Relaxed structures from a DFT study of the reaction O-Sn(NMe2)3* → O-SnH(NMe2)2* + MeN=CH2 (β-hydride elimination; following O-H* + Sn(NMe2)4 → O-Sn(NMe2)3* + HNMe2; the grafted Sn is bonded to one O of the surface) on α-cristobalite SiO2(101) with 4.9 single silanols per nm²

They can include metastable forms and reference structures, such as a clean host or a free molecule. Learned potentials proposed many of the starting structures, and made any amorphous part.

A slab (C4H28N2O64Si32Sn), relaxed in r2SCAN+rVV10 with the first 40 atoms held:
131
Lattice="12.8567 0 0 -2.0524 12.6918 0 0 0 25" pbc="T T F"
H 7.08 2.814 6
H 3.353 5.987 6
H -0.375 9.16 6
H 8.755 12.333 6
H 1.73 0.184 6.474
H 10.859 3.357 6.474
H 7.132 6.53 6.474
H 3.405 9.703 6.474
O 5.86 1.102 7.332
O 2.133 4.275 7.332
O 11.262 7.448 7.332
O 7.535 10.621 7.332
Si 6.589 2.542 7.355
Si 2.862 5.715 7.355
Si -0.866 8.888 7.355
Si 8.264 12.061 7.355
Si 2.254 0.295 7.843
O 9.267 0.518 7.774
Si 11.383 3.467 7.843
O 5.539 3.691 7.774
Si 7.656 6.64 7.843
O 1.812 6.864 7.774
Si 3.929 9.813 7.843
O 10.941 10.037 7.774
O 0 2.816 7.898
O 9.129 5.989 7.898
O 5.402 9.162 7.898
O 1.675 12.335 7.898
Si 5.232 0.017 8.345
O 2.383 1.84 8.29
Si 1.505 3.19 8.345
O 11.512 5.013 8.29
Si 10.634 6.363 8.345
O 7.785 8.186 8.29
Si 6.907 9.536 8.345
O 4.058 11.358 8.29
O 7.806 2.577 8.414
O 4.078 5.75 8.414
O 0.351 8.923 8.414
O 9.481 12.096 8.414
Si 10.777 11.238 8.849
Si 9.108 1.72 8.854
O 10.407 2.678 8.863
Si 5.376 4.891 8.859
O 6.681 5.845 8.864
Si 1.65 8.066 8.854
O 2.955 9.018 8.864
O -0.775 12.19 8.865
O 5.234 0.662 9.829
O 1.517 3.85 9.809
O 10.664 6.999 9.826
O 6.949 10.165 9.826
O 10.543 10.659 10.338
O 8.946 1.15 10.359
O 5.182 4.333 10.367
O 1.453 7.506 10.358
O 0.11 2.145 11.229
O 9.203 5.323 11.227
O 5.497 8.478 11.228
O 1.758 11.66 11.205
Si 4.586 0.391 11.286
Si 0.865 3.581 11.252
Si 9.988 6.741 11.26
Si 6.276 9.9 11.259
O -0.177 4.769 11.598
O 8.965 7.943 11.595
O 5.248 11.1 11.58
O 3.575 1.584 11.688
Si 9.41 1.354 11.899
Si 5.645 4.516 11.91
Si 1.918 7.705 11.897
Si 11.057 10.845 11.861
O -0.332 10.209 12.03
O 7.128 3.925 12.145
O 3.395 7.102 12.134
O 10.889 0.774 12.175
O 9.498 2.919 12.292
O 2.043 3.635 12.346
O 5.754 6.079 12.318
O 2.027 9.259 12.317
O -1.673 12.404 12.259
O 5.776 0.385 12.389
Si 12.451 1.118 12.382
Si 8.674 4.301 12.376
O 11.139 6.756 12.399
Si 4.941 7.47 12.377
O 7.426 9.925 12.397
Si 1.195 10.651 12.351
Si -0.393 5.892 12.744
Si 8.749 9.061 12.748
Si 5.049 12.219 12.734
O 8.357 0.545 12.822
Si 3.317 2.74 12.805
O 0.873 6.894 12.835
O 10.02 10.057 12.832
O 4.62 3.71 12.866
O 1.367 11.412 13.742
O -0.12 1.805 13.834
O 8.901 5.014 13.83
O 5.149 8.204 13.826
H 0.822 1.868 14.077
O 2.843 2.148 14.223
H 9.808 4.973 14.163
O -0.732 5.17 14.167
H 6.053 8.177 14.17
O 8.421 8.327 14.166
H 4.928 10.519 14.168
O 4.825 11.479 14.169
H -0.372 4.285 14.304
H 8.714 7.412 14.257
H 3.335 1.493 14.837
H 5.836 0.899 14.927
H -1.604 11.072 15.055
H -0.944 12.604 15.636
Sn 1.731 11.336 15.668
C 5.413 1.186 15.886
H 5.374 2.28 15.926
C -1.198 11.586 15.938
N 4.049 0.661 16.016
H -0.717 8.947 15.96
H 2.968 10.245 16.086
N -0.045 10.903 16.509
H 6.082 0.839 16.683
H 10.855 11.649 16.682
C -0.346 9.515 16.827
H 3.34 2.236 17.201
H 0.536 9.003 17.216
C 3.435 1.146 17.258
H 2.442 0.717 17.391
H -1.122 9.473 17.601
H 4.035 0.906 18.144

A slab (C4H28N2O64Si32Sn), relaxed in r2SCAN+rVV10 with the first 40 atoms held:
131
Lattice="12.8567 0 0 -2.0524 12.6918 0 0 0 25" pbc="T T F"
H 7.08 2.814 6
H 3.353 5.987 6
H -0.375 9.16 6
H 8.755 12.333 6
H 1.73 0.184 6.474
H 10.859 3.357 6.474
H 7.132 6.53 6.474
H 3.405 9.703 6.474
O 5.86 1.102 7.332
O 2.133 4.275 7.332
O 11.262 7.448 7.332
O 7.535 10.621 7.332
Si 6.589 2.542 7.355
Si 2.862 5.715 7.355
Si -0.866 8.888 7.355
Si 8.264 12.061 7.355
Si 2.254 0.295 7.843
O 9.267 0.518 7.774
Si 11.383 3.467 7.843
O 5.539 3.691 7.774
Si 7.656 6.64 7.843
O 1.812 6.864 7.774
Si 3.929 9.813 7.843
O 10.941 10.037 7.774
O 0 2.816 7.898
O 9.129 5.989 7.898
O 5.402 9.162 7.898
O 1.675 12.335 7.898
Si 5.232 0.017 8.345
O 2.383 1.84 8.29
Si 1.505 3.19 8.345
O 11.512 5.013 8.29
Si 10.634 6.363 8.345
O 7.785 8.186 8.29
Si 6.907 9.536 8.345
O 4.058 11.358 8.29
O 7.806 2.577 8.414
O 4.078 5.75 8.414
O 0.351 8.923 8.414
O 9.481 12.096 8.414
Si 10.776 11.238 8.847
Si 9.109 1.72 8.853
O 10.407 2.679 8.863
Si 5.377 4.892 8.857
O 6.681 5.846 8.864
Si 1.65 8.066 8.855
O 2.954 9.019 8.864
O -0.774 12.188 8.866
O 5.236 0.642 9.837
O 1.525 3.843 9.814
O 10.667 7.004 9.823
O 6.945 10.168 9.826
O 10.528 10.658 10.332
O 8.946 1.15 10.357
O 5.188 4.331 10.363
O 1.455 7.504 10.359
O 0.121 2.136 11.233
O 9.208 5.326 11.218
O 5.481 8.496 11.229
Si 4.591 0.393 11.299
Si 0.874 3.572 11.258
Si 9.992 6.743 11.258
Si 6.271 9.911 11.261
O 1.755 11.666 11.261
O -0.172 4.758 11.599
O 8.965 7.941 11.596
O 5.256 11.12 11.588
O 3.587 1.6 11.673
Si 9.42 1.36 11.893
Si 5.657 4.525 11.903
Si 1.92 7.698 11.899
Si 11.051 10.837 11.851
O -0.341 10.185 11.997
O 7.138 3.929 12.14
O 3.398 7.096 12.135
O 10.896 0.769 12.163
O 9.515 2.926 12.281
O 5.769 6.091 12.299
O 2.024 9.251 12.325
O -1.665 12.393 12.255
O 5.775 0.398 12.407
Si 12.457 1.106 12.381
O 2.045 3.625 12.363
Si 8.684 4.304 12.369
O 11.144 6.753 12.394
Si 4.942 7.474 12.374
O 7.423 9.922 12.398
Si 1.172 10.63 12.37
Si -0.392 5.884 12.743
Si 8.746 9.06 12.747
Si 5.057 12.241 12.741
O 8.363 0.568 12.824
Si 3.337 2.745 12.8
O 0.877 6.883 12.835
O 10.018 10.056 12.829
O 4.628 3.729 12.86
O -0.125 1.787 13.836
O 8.913 5.016 13.823
O 5.151 8.196 13.828
O 1.262 11.338 13.796
H 0.807 1.801 14.116
O 2.906 2.132 14.222
H 9.821 4.973 14.156
O -0.736 5.162 14.164
H 6.055 8.169 14.171
O 8.426 8.325 14.167
H 4.944 10.548 14.191
O 4.849 11.508 14.18
H -0.376 4.278 14.301
H 8.714 7.408 14.253
H 3.416 1.465 14.789
H -0.914 10.138 14.763
H 6.056 0.657 15.467
Sn 1.741 11.288 15.689
C -0.908 9.895 15.825
H -0.638 8.832 15.935
H 3.104 10.297 15.98
N 4.036 0.6 16.078
H 5.404 2.19 16.069
C 5.405 1.104 16.215
H 10.923 10.015 16.193
N -0.022 10.792 16.551
H 2.166 0.723 17.043
H 3.096 2.232 16.998
C 3.167 1.147 17.125
H 5.828 0.9 17.208
C 0.029 10.478 17.968
H 3.554 0.952 18.134
H 0.368 9.451 18.18
H -0.971 10.587 18.407
H 0.691 11.169 18.498

A slab (C4H28N2O64Si32Sn), relaxed in r2SCAN+rVV10 with the first 40 atoms held:
131
Lattice="12.8567 0 0 -2.0524 12.6918 0 0 0 25" pbc="T T F"
H 7.08 2.814 6
H 3.353 5.987 6
H -0.375 9.16 6
H 8.755 12.333 6
H 1.73 0.184 6.474
H 10.859 3.357 6.474
H 7.132 6.53 6.474
H 3.405 9.703 6.474
O 5.86 1.102 7.332
O 2.133 4.275 7.332
O 11.262 7.448 7.332
O 7.535 10.621 7.332
Si 6.589 2.542 7.355
Si 2.862 5.715 7.355
Si -0.866 8.888 7.355
Si 8.264 12.061 7.355
Si 2.254 0.295 7.843
O 9.267 0.518 7.774
Si 11.383 3.467 7.843
O 5.539 3.691 7.774
Si 7.656 6.64 7.843
O 1.812 6.864 7.774
Si 3.929 9.813 7.843
O 10.941 10.037 7.774
O 0 2.816 7.898
O 9.129 5.989 7.898
O 5.402 9.162 7.898
O 1.675 12.335 7.898
Si 5.232 0.017 8.345
O 2.383 1.84 8.29
Si 1.505 3.19 8.345
O 11.512 5.013 8.29
Si 10.634 6.363 8.345
O 7.785 8.186 8.29
Si 6.907 9.536 8.345
O 4.058 11.358 8.29
O 7.806 2.577 8.414
O 4.078 5.75 8.414
O 0.351 8.923 8.414
O 9.481 12.096 8.414
Si 10.777 11.238 8.849
Si 9.108 1.72 8.854
O 10.407 2.678 8.863
Si 5.376 4.891 8.858
O 6.681 5.845 8.864
Si 1.65 8.066 8.854
O 2.955 9.018 8.864
O -0.775 12.191 8.865
O 5.231 0.665 9.827
O 1.519 3.85 9.809
O 10.66 6.998 9.827
O 6.948 10.165 9.826
O 10.551 10.658 10.339
O 8.945 1.148 10.358
O 5.182 4.333 10.366
O 1.453 7.505 10.358
O 0.101 2.153 11.228
Si 0.86 3.586 11.249
O 9.195 5.329 11.233
O 5.493 8.482 11.229
O 1.753 11.665 11.205
Si 4.58 0.397 11.283
Si 9.984 6.745 11.262
Si 6.273 9.902 11.26
O -0.179 4.777 11.588
O 8.964 7.95 11.597
O 5.247 11.104 11.581
O 3.57 1.591 11.685
Si 9.408 1.355 11.898
Si 5.643 4.519 11.91
Si 1.916 7.707 11.898
Si 11.059 10.851 11.863
O -0.33 10.217 12.046
O 7.124 3.924 12.148
O 3.393 7.103 12.137
O 10.887 0.775 12.177
O 9.496 2.921 12.287
O 2.035 3.639 12.347
O 5.754 6.082 12.314
O 2.028 9.262 12.314
O -1.672 12.412 12.253
O 5.773 0.392 12.383
Si 12.448 1.122 12.381
Si 8.67 4.301 12.378
O 11.135 6.76 12.4
Si 4.939 7.472 12.378
O 7.423 9.928 12.399
Si 1.2 10.655 12.356
Si -0.396 5.895 12.74
Si 8.748 9.069 12.748
Si 5.043 12.224 12.731
O 8.353 0.548 12.823
Si 3.311 2.746 12.803
O 0.87 6.897 12.835
O 10.018 10.068 12.832
O 4.615 3.716 12.865
O 1.387 11.414 13.746
O -0.122 1.807 13.833
O 8.898 5.005 13.836
O 5.15 8.204 13.827
H 0.82 1.862 14.08
O 2.843 2.151 14.221
H 9.805 4.962 14.169
O -0.735 5.162 14.157
H 6.052 8.171 14.173
O 8.424 8.337 14.169
H 4.936 10.531 14.175
O 4.804 11.488 14.166
H -0.365 4.283 14.296
H 8.727 7.427 14.267
H 5.833 1.036 14.787
H 3.359 1.517 14.84
H -1.49 11.104 15.077
Sn 1.819 11.379 15.659
H -0.868 12.65 15.669
C 5.479 1.263 15.788
H 5.426 2.353 15.884
N 4.134 0.709 15.986
H -0.576 8.99 16.025
C -1.104 11.626 15.965
H 3.045 10.277 16.082
H 6.21 0.89 16.516
N 0.057 10.968 16.55
H 10.94 11.67 16.701
C -0.222 9.58 16.885
H 3.451 2.263 17.214
C 3.575 1.177 17.261
H 0.667 9.094 17.291
H 2.603 0.721 17.445
H -1.003 9.535 17.654
H 4.228 0.948 18.113

A slab (C4H28N2O64Si32Sn), relaxed in r2SCAN+rVV10 with the first 40 atoms held:
131
Lattice="12.8567 0 0 -2.0524 12.6918 0 0 0 25" pbc="T T F"
H 7.08 2.814 6
H 3.353 5.987 6
H -0.375 9.16 6
H 8.755 12.333 6
H 1.73 0.184 6.474
H 10.859 3.357 6.474
H 7.132 6.53 6.474
H 3.405 9.703 6.474
O 5.86 1.102 7.332
O 2.133 4.275 7.332
O 11.262 7.448 7.332
O 7.535 10.621 7.332
Si 6.589 2.542 7.355
Si 2.862 5.715 7.355
Si -0.866 8.888 7.355
Si 8.264 12.061 7.355
Si 2.254 0.295 7.843
O 9.267 0.518 7.774
Si 11.383 3.467 7.843
O 5.539 3.691 7.774
Si 7.656 6.64 7.843
O 1.812 6.864 7.774
Si 3.929 9.813 7.843
O 10.941 10.037 7.774
O 0 2.816 7.898
O 9.129 5.989 7.898
O 5.402 9.162 7.898
O 1.675 12.335 7.898
Si 5.232 0.017 8.345
O 2.383 1.84 8.29
Si 1.505 3.19 8.345
O 11.512 5.013 8.29
Si 10.634 6.363 8.345
O 7.785 8.186 8.29
Si 6.907 9.536 8.345
O 4.058 11.358 8.29
O 7.806 2.577 8.414
O 4.078 5.75 8.414
O 0.351 8.923 8.414
O 9.481 12.096 8.414
Si 10.777 11.238 8.85
Si 9.108 1.719 8.854
O 10.407 2.678 8.863
Si 5.377 4.891 8.858
O 6.681 5.846 8.864
Si 1.65 8.066 8.854
O 2.955 9.018 8.863
O -0.775 12.19 8.865
O 5.233 0.665 9.827
O 1.518 3.847 9.811
O 10.659 6.998 9.827
O 6.946 10.168 9.825
O 10.548 10.66 10.34
O 8.944 1.146 10.358
O 5.186 4.331 10.365
O 1.457 7.505 10.358
O 0.101 2.151 11.235
O 9.198 5.328 11.235
O 5.496 8.484 11.229
O 1.755 11.668 11.207
Si 4.579 0.401 11.281
Si 0.861 3.584 11.253
Si 9.985 6.744 11.264
Si 6.274 9.905 11.26
O -0.179 4.776 11.591
O 8.965 7.949 11.6
O 5.246 11.104 11.584
O 3.57 1.598 11.675
Si 9.41 1.352 11.897
Si 5.648 4.519 11.908
Si 1.921 7.706 11.898
Si 11.06 10.848 11.864
O -0.327 10.216 12.037
O 7.128 3.923 12.149
O 3.398 7.104 12.138
O 10.887 0.769 12.176
O 9.499 2.917 12.286
O 5.76 6.083 12.309
O 2.033 9.262 12.311
O -1.669 12.409 12.259
O 5.772 0.4 12.381
Si 12.448 1.118 12.385
O 2.034 3.637 12.353
Si 8.674 4.299 12.38
O 11.138 6.76 12.4
Si 4.945 7.472 12.377
O 7.426 9.934 12.396
Si 1.2 10.652 12.353
Si -0.393 5.896 12.742
Si 8.749 9.072 12.748
Si 5.039 12.229 12.729
O 8.354 0.546 12.824
Si 3.315 2.747 12.802
O 0.875 6.895 12.832
O 10.022 10.064 12.835
O 4.616 3.719 12.862
O 1.379 11.411 13.745
O -0.127 1.796 13.841
O 8.904 4.999 13.839
O 5.161 8.2 13.828
H 0.81 1.834 14.102
O 2.863 2.141 14.219
H 9.814 4.961 14.166
O -0.732 5.167 14.161
H 6.066 8.168 14.167
O 8.412 8.344 14.168
H 4.946 10.543 14.183
O 4.783 11.495 14.165
H -0.358 4.29 14.303
H 8.735 7.443 14.282
H 5.936 1.099 14.795
H 3.413 1.518 14.827
H -0.972 11.873 14.912
Sn 1.872 11.384 15.631
C 5.558 1.297 15.794
N 4.217 0.726 15.949
H 5.494 2.383 15.916
H 10.916 10.81 15.934
C -1.108 11.525 15.937
H 3.076 10.272 16.086
N 0.098 10.883 16.424
H 6.279 0.913 16.526
H -1.416 12.385 16.553
C 3.613 1.169 17.211
H 3.487 2.257 17.183
H 2.63 0.717 17.342
C -0.011 10.412 17.787
H -0.824 9.68 17.871
H 4.23 0.925 18.086
H 0.91 9.915 18.103
H -0.225 11.219 18.508
